Relaxed structures: Pnma GeSe(100) on Pna21 BeSiN2(120)

3 cells of GeSe(100) on 1 of BeSiN2(120), with [001] along [001]; the film is strained by +2.2% and +1.1% in the plane and −0.8% along its normal. The learned potential PET-MAD placed the film on the substrate, for up to three pairs of terminations. DFT then relaxed up to 6 Å on each side of the interface, with the rest of the substrate held and the rest of the film rigid, and the same atoms of each slab alone.

The interface (28 Be, 30 Ge, 56 N, 30 Se and 28 Si atoms), relaxed in r2SCAN+rVV10:
172
Lattice="4.6722 0 0 0 11.4767 0 0 0 56" pbc="T T F"
N 2.897 1.43 6.632
N 2.936 4.329 6.698
N 2.966 7.186 6.737
N 2.957 10.036 6.682
Si 4.487 1.385 6.886
Si 4.552 4.295 6.931
Be 4.549 7.204 6.941
Be 4.502 10.018 6.91
Be 2.325 11.431 7.22
N 0.62 2.844 7.306
Be 2.34 2.821 7.298
N 0.621 5.731 7.387
Si 2.374 5.785 7.432
Si 2.375 8.664 7.406
N 0.601 8.591 7.504
N 0.578 11.467 7.474
N 2.894 5.713 9.126
N 2.921 8.604 9.136
N 2.953 0.014 9.194
N 2.922 2.866 9.17
Be 4.645 5.759 9.225
Si 4.659 8.601 9.16
Si 0 11.443 9.168
Be 4.64 2.84 9.278
N 0.608 1.407 9.944
Si 2.364 1.423 9.956
N 0.593 4.286 9.978
Si 2.351 4.303 9.957
N 0.565 7.177 9.978
Be 2.347 7.19 9.963
N 0.582 10.028 9.955
Be 2.358 10.028 9.961
Be 0.002 1.436 11.621
N 2.9 1.418 11.612
Si 0.003 4.296 11.628
N 2.926 4.312 11.599
Si 0.003 7.165 11.627
N 2.926 7.198 11.628
Be 0.002 10.045 11.623
N 2.9 10.043 11.643
Si 2.339 0.006 12.448
N 0.564 5.736 12.432
N 0.59 8.581 12.448
Si 2.339 8.614 12.448
N 0.564 2.884 12.464
Be 2.338 2.866 12.455
Be 2.338 5.733 12.453
N 0.59 11.467 12.477
N 2.926 0.009 14.084
Si 0.003 2.862 14.112
N 2.926 2.894 14.113
Be 0.002 5.742 14.108
N 2.9 5.74 14.128
Be 0.002 8.61 14.105
N 2.9 8.591 14.097
Si 0.003 11.47 14.113
N 0.564 1.432 14.917
Be 2.338 1.43 14.938
N 0.59 4.277 14.932
Si 2.339 4.31 14.933
Si 2.339 7.179 14.933
Be 2.338 10.039 14.94
N 0.564 10.058 14.949
N 0.59 7.163 14.962
Be 0.002 1.438 16.593
N 2.9 1.436 16.613
Be 0.002 4.306 16.59
N 2.9 4.287 16.582
Si 0.003 7.166 16.598
N 2.926 7.182 16.569
Si 0.003 10.035 16.597
N 2.926 10.068 16.598
Si 2.339 0.006 17.418
N 0.59 2.86 17.447
Si 2.339 2.875 17.418
Be 2.338 5.735 17.425
N 0.564 5.754 17.433
N 0.564 8.605 17.402
Be 2.338 8.603 17.423
N 0.59 11.45 17.417
Be 0.007 0.001 19.079
Si 0.01 2.861 19.089
N 2.927 2.881 19.07
Si 0.01 5.725 19.087
N 2.93 5.747 19.088
Be 0.004 8.602 19.077
N 2.902 8.603 19.076
N 2.901 11.467 19.069
N 0.564 1.442 19.901
Be 2.331 1.444 19.909
N 0.575 4.302 19.885
Be 2.333 4.299 19.928
N 0.591 7.142 19.902
Si 2.334 7.17 19.868
N 0.583 10.011 19.917
Si 2.327 10.042 19.86
N 2.903 7.191 21.522
N 2.927 10.036 21.515
Si 0.043 1.437 21.585
N 2.959 1.445 21.634
Be 0.039 4.308 21.599
Be 0.006 7.152 21.634
Si 0.014 10.032 21.589
N 2.947 4.33 21.704
Be 2.225 8.615 22.127
Be 2.264 11.459 22.177
N 0.64 2.859 22.307
N 0.632 11.468 22.276
Si 2.324 2.866 22.435
N 0.603 5.711 22.424
Si 2.308 5.81 22.39
N 0.584 8.623 22.406
Ge 0.284 4.944 24.339
Ge 0.216 8.499 24.368
Se 2.93 6.49 24.575
Se 3.004 2.806 24.72
Ge 0.172 0.868 24.814
Se 3.053 10.43 24.793
Se 0.658 0.869 27.366
Se 0.573 4.752 27.397
Se 0.706 8.518 27.446
Ge 2.408 10.371 27.446
Ge 2.199 2.898 27.506
Ge 2.113 6.601 28.121
Ge 3.772 0.859 30.294
Ge 3.772 4.685 30.294
Ge 3.772 8.511 30.294
Se 0.79 2.765 30.583
Se 0.79 6.59 30.583
Se 0.79 10.416 30.583
Se 3.127 0.852 32.772
Se 3.127 4.678 32.772
Se 3.127 8.504 32.772
Ge 1.438 2.771 33.062
Ge 1.438 6.596 33.062
Ge 1.438 10.422 33.062
Ge 0.296 0.839 35.702
Ge 0.296 4.665 35.702
Ge 0.296 8.49 35.702
Se 3.281 2.759 35.99
Se 3.281 6.584 35.99
Se 3.281 10.41 35.99
Se 0.945 0.845 38.179
Se 0.945 4.671 38.179
Se 0.945 8.497 38.179
Ge 2.634 2.751 38.467
Ge 2.634 6.576 38.467
Ge 2.634 10.402 38.467
Ge 3.772 0.859 41.108
Ge 3.772 4.685 41.108
Ge 3.772 8.511 41.108
Se 0.79 2.765 41.397
Se 0.79 6.59 41.397
Se 0.79 10.416 41.397
Se 3.127 0.852 43.586
Se 3.127 4.678 43.586
Se 3.127 8.504 43.586
Ge 1.438 2.771 43.876
Ge 1.438 6.596 43.876
Ge 1.438 10.422 43.876
Ge 0.3 0.858 46.637
Ge 0.3 4.684 46.637
Ge 0.3 8.509 46.637
Se 3.271 2.77 46.874
Se 3.271 6.595 46.874
Se 3.271 10.421 46.874
Se 0.947 0.856 49.094
Se 0.947 4.681 49.094
Se 0.947 8.507 49.094
Ge 2.653 2.768 49.328
Ge 2.653 6.594 49.328
Ge 2.653 10.419 49.328

The strained slab of Pnma GeSe(100) alone (30 Ge and 30 Se atoms), relaxed in r2SCAN+rVV10:
60
Lattice="4.6722 0 0 0 11.4767 0 0 0 38.4" pbc="T T F"
Ge 0.491 0.822 6.986
Ge 0.492 4.648 6.986
Ge 0.49 8.473 6.986
Se 3.458 2.735 7.2
Se 3.457 6.56 7.2
Se 3.457 10.386 7.2
Se 1.109 0.823 9.438
Se 1.108 4.649 9.439
Se 1.11 8.475 9.438
Ge 2.817 2.737 9.67
Ge 2.817 6.561 9.671
Ge 2.818 10.387 9.671
Ge 3.937 0.833 12.413
Ge 3.937 4.659 12.413
Ge 3.937 8.484 12.413
Se 0.955 2.739 12.701
Se 0.955 6.564 12.701
Se 0.955 10.39 12.701
Se 3.292 0.826 14.89
Se 3.292 4.652 14.89
Se 3.292 8.477 14.89
Ge 1.603 2.744 15.18
Ge 1.603 6.57 15.18
Ge 1.603 10.396 15.18
Ge 0.462 0.813 17.82
Ge 0.462 4.638 17.82
Ge 0.462 8.464 17.82
Se 3.446 2.732 18.109
Se 3.446 6.558 18.109
Se 3.446 10.384 18.109
Se 1.11 0.819 20.297
Se 1.11 4.645 20.297
Se 1.11 8.47 20.297
Ge 2.799 2.724 20.586
Ge 2.799 6.55 20.586
Ge 2.799 10.376 20.586
Ge 3.937 0.833 23.227
Ge 3.937 4.659 23.227
Ge 3.937 8.484 23.227
Se 0.955 2.739 23.515
Se 0.955 6.564 23.515
Se 0.955 10.39 23.515
Se 3.292 0.826 25.704
Se 3.292 4.652 25.704
Se 3.292 8.477 25.704
Ge 1.603 2.744 25.994
Ge 1.603 6.57 25.994
Ge 1.603 10.396 25.994
Ge 0.465 0.832 28.755
Ge 0.465 4.657 28.755
Ge 0.465 8.483 28.755
Se 3.436 2.743 28.992
Se 3.436 6.569 28.992
Se 3.436 10.395 28.992
Se 1.112 0.829 31.212
Se 1.112 4.655 31.212
Se 1.112 8.48 31.212
Ge 2.818 2.742 31.446
Ge 2.818 6.567 31.446
Ge 2.818 10.393 31.446
